Relaxed crystal structures

MgCd3Sb4 (Pc), relaxed in r2SCAN+rVV10:
{"group": "Pc", "cell": {"a": 6.425, "b": 8.332, "c": 8.575, "beta": 90.06}, "sites": [["Mg", "2a", 0.456, 0.8639, 0.868], ["Cd", "2a", 0.5389, 0.6252, 0.1413], ["Cd", "2a", 0.0307, 0.6306, 0.3682], ["Cd", "2a", 0.9501, 0.8739, 0.6359], ["Sb", "2a", 0.1377, 0.8217, 0.1046], ["Sb", "2a", 0.8502, 0.6771, 0.8985], ["Sb", "2a", 0.3498, 0.6763, 0.6043], ["Sb", "2a", 0.632, 0.8271, 0.3996]]}

MgGe3Te4 (R-3m), relaxed in r2SCAN+rVV10:
{"group": "R-3m", "cell": {"a": 4.214, "c": 41.095}, "sites": [["Mg", "3a", 0, 0, 0], ["Ge", "3b", 0, 0, 0.5], ["Ge", "6c", 0, 0, 0.2493], ["Te", "6c", 0, 0, 0.1251], ["Te", "6c", 0, 0, 0.3746]]}

MgGe3Te4 (Pm-3m), relaxed in r2SCAN+rVV10:
{"group": "Pm-3m", "cell": {"a": 5.936}, "sites": [["Mg", "1a", 0, 0, 0], ["Ge", "3c", 0, 0.5, 0.5], ["Te", "1b", 0.5, 0.5, 0.5], ["Te", "3d", 0.5, 0, 0]]}

MgGe3Se4 (R3m), relaxed in r2SCAN+rVV10:
{"group": "R3m", "cell": {"a": 7.847, "c": 9.916}, "sites": [["Mg", "3a", 0, 0, 0.01], ["Ge", "9b", 0.5009, 0.4991, 0.0253], ["Se", "3a", 0, 0, 0.4957], ["Se", "9b", 0.4964, 0.5036, 0.4981]]}

MgGe3Te4 (Cm), relaxed in r2SCAN+rVV10:
{"group": "Cm", "cell": {"a": 8.553, "b": 8.372, "c": 7.272, "beta": 124.69}, "sites": [["Mg", "2a", 0.012, 0, 0.008], ["Ge", "2a", 0.4938, 0, 0.01], ["Ge", "4b", 0.4864, 0.2484, 0.4908], ["Te", "4b", 0.2777, 0.246, 0.0202], ["Te", "2a", 0.2752, 0, 0.5119], ["Te", "2a", 0.7811, 0, 0.5185]]}

MgZn3Sb4 (Pc), relaxed in r2SCAN+rVV10:
{"group": "Pc", "cell": {"a": 6.192, "b": 7.874, "c": 8.21, "beta": 90.17}, "sites": [["Mg", "2a", 0.457, 0.8667, 0.868], ["Zn", "2a", 0.5438, 0.6505, 0.1395], ["Zn", "2a", 0.038, 0.6356, 0.3856], ["Zn", "2a", 0.9764, 0.8535, 0.6428], ["Sb", "2a", 0.1451, 0.8324, 0.1303], ["Sb", "2a", 0.8645, 0.6727, 0.9069], ["Sb", "2a", 0.3573, 0.6502, 0.6082], ["Sb", "2a", 0.6572, 0.817, 0.4083]]}

MgZn3Sb4 (P21), relaxed in r2SCAN+rVV10:
{"group": "P2_1", "cell": {"a": 8.2, "b": 6.186, "c": 7.897, "beta": 88.62}, "sites": [["Mg", "2a", 0.855, 0.457, 0.8662], ["Zn", "2a", 0.1292, 0.5343, 0.6415], ["Zn", "2a", 0.376, 0.021, 0.6432], ["Zn", "2a", 0.6267, 0.9552, 0.8547], ["Sb", "2a", 0.1113, 0.1434, 0.8148], ["Sb", "2a", 0.8935, 0.8571, 0.6641], ["Sb", "2a", 0.5965, 0.3408, 0.66], ["Sb", "2a", 0.3884, 0.6341, 0.8337]]}
